Relaxed surfaces of Sc2BC2 (I4/mmm)

Miller indices refer to the conventional cell with roughly a = 3.3 Å, c = 10.7 Å. A slab's termination, or an adsorbate's site, needn't be the most stable one. Unless it was free, the lattice is the bulk crystal's, which may come from another functional.

A (001) slab (2 B, 4 C and 4 Sc atoms), relaxed in RPBE:
10
Lattice="3.365 0 0 0 3.365 0 0 0 23.561" pbc="T T F"
Sc 0 0 7.497
C 1.682 1.682 7.571
B 1.682 1.682 9.079
C 1.682 1.682 10.573
Sc 0 0 10.731
Sc 1.682 1.682 12.83
C 0 0 12.988
B 0 0 14.482
C 0 0 15.99
Sc 1.682 1.682 16.064

A (001) slab with H added as an adsorbate (8 B, 16 C, 1 H and 16 Sc atoms), relaxed in RPBE with the first 20 atoms held:
41
Lattice="6.7299 0 0 0 6.7299 0 0 0 23.561" pbc="T T F"
Sc 0 0 6.247
Sc 3.365 0 6.247
Sc 0 3.365 6.247
Sc 3.365 3.365 6.247
C 1.682 1.682 6.321
C 5.047 1.682 6.321
C 1.682 5.047 6.321
C 5.047 5.047 6.321
B 1.682 1.682 7.829
B 5.047 1.682 7.829
B 1.682 5.047 7.829
B 5.047 5.047 7.829
C 1.682 1.682 9.323
C 5.047 1.682 9.323
C 1.682 5.047 9.323
C 5.047 5.047 9.323
Sc 0 0 9.481
Sc 3.365 0 9.481
Sc 0 3.365 9.481
Sc 3.365 3.365 9.481
Sc 1.683 1.68 11.586
Sc 5.045 1.682 11.586
Sc 1.683 5.05 11.586
Sc 5.045 5.048 11.586
C 0.004 0 11.748
C 3.37 0 11.723
C 3.369 3.365 11.719
C 6.725 3.365 11.719
B 0.085 0 13.235
B 3.33 0 13.22
B 3.345 3.365 13.211
B 6.716 3.365 13.214
C 3.318 0 14.737
Sc 1.704 1.751 14.731
C 3.331 3.365 14.735
C 6.692 3.365 14.729
Sc 1.704 4.979 14.731
C 6.601 0 14.764
Sc 4.985 1.708 14.792
Sc 4.985 5.022 14.792
H 0.649 0 15.579

A (001) slab with H added as an adsorbate (8 B, 16 C, 1 H and 16 Sc atoms), relaxed in RPBE with the first 20 atoms held:
41
Lattice="6.7299 0 0 0 6.7299 0 0 0 23.561" pbc="T T F"
Sc 0 0 6.247
Sc 3.365 0 6.247
Sc 0 3.365 6.247
Sc 3.365 3.365 6.247
C 1.682 1.682 6.321
C 5.047 1.682 6.321
C 1.682 5.047 6.321
C 5.047 5.047 6.321
B 1.682 1.682 7.829
B 5.047 1.682 7.829
B 1.682 5.047 7.829
B 5.047 5.047 7.829
C 1.682 1.682 9.323
C 5.047 1.682 9.323
C 1.682 5.047 9.323
C 5.047 5.047 9.323
Sc 0 0 9.481
Sc 3.365 0 9.481
Sc 0 3.365 9.481
Sc 3.365 3.365 9.481
Sc 1.682 1.682 11.593
Sc 5.047 1.682 11.577
Sc 1.682 5.047 11.577
Sc 5.047 5.047 11.57
C 0.004 0.004 11.736
C 3.361 0.004 11.736
C 0.004 3.361 11.736
C 3.361 3.361 11.736
B 3.393 3.393 13.222
B 6.701 3.393 13.222
B 3.393 6.701 13.222
B 6.701 6.701 13.222
C 3.372 3.372 14.712
C 6.723 3.372 14.712
C 3.372 6.723 14.712
C 6.723 6.723 14.712
Sc 5.047 1.682 14.859
Sc 1.682 5.047 14.859
Sc 5.047 5.047 14.868
Sc 1.682 1.682 15.185
H 1.682 1.682 17.053
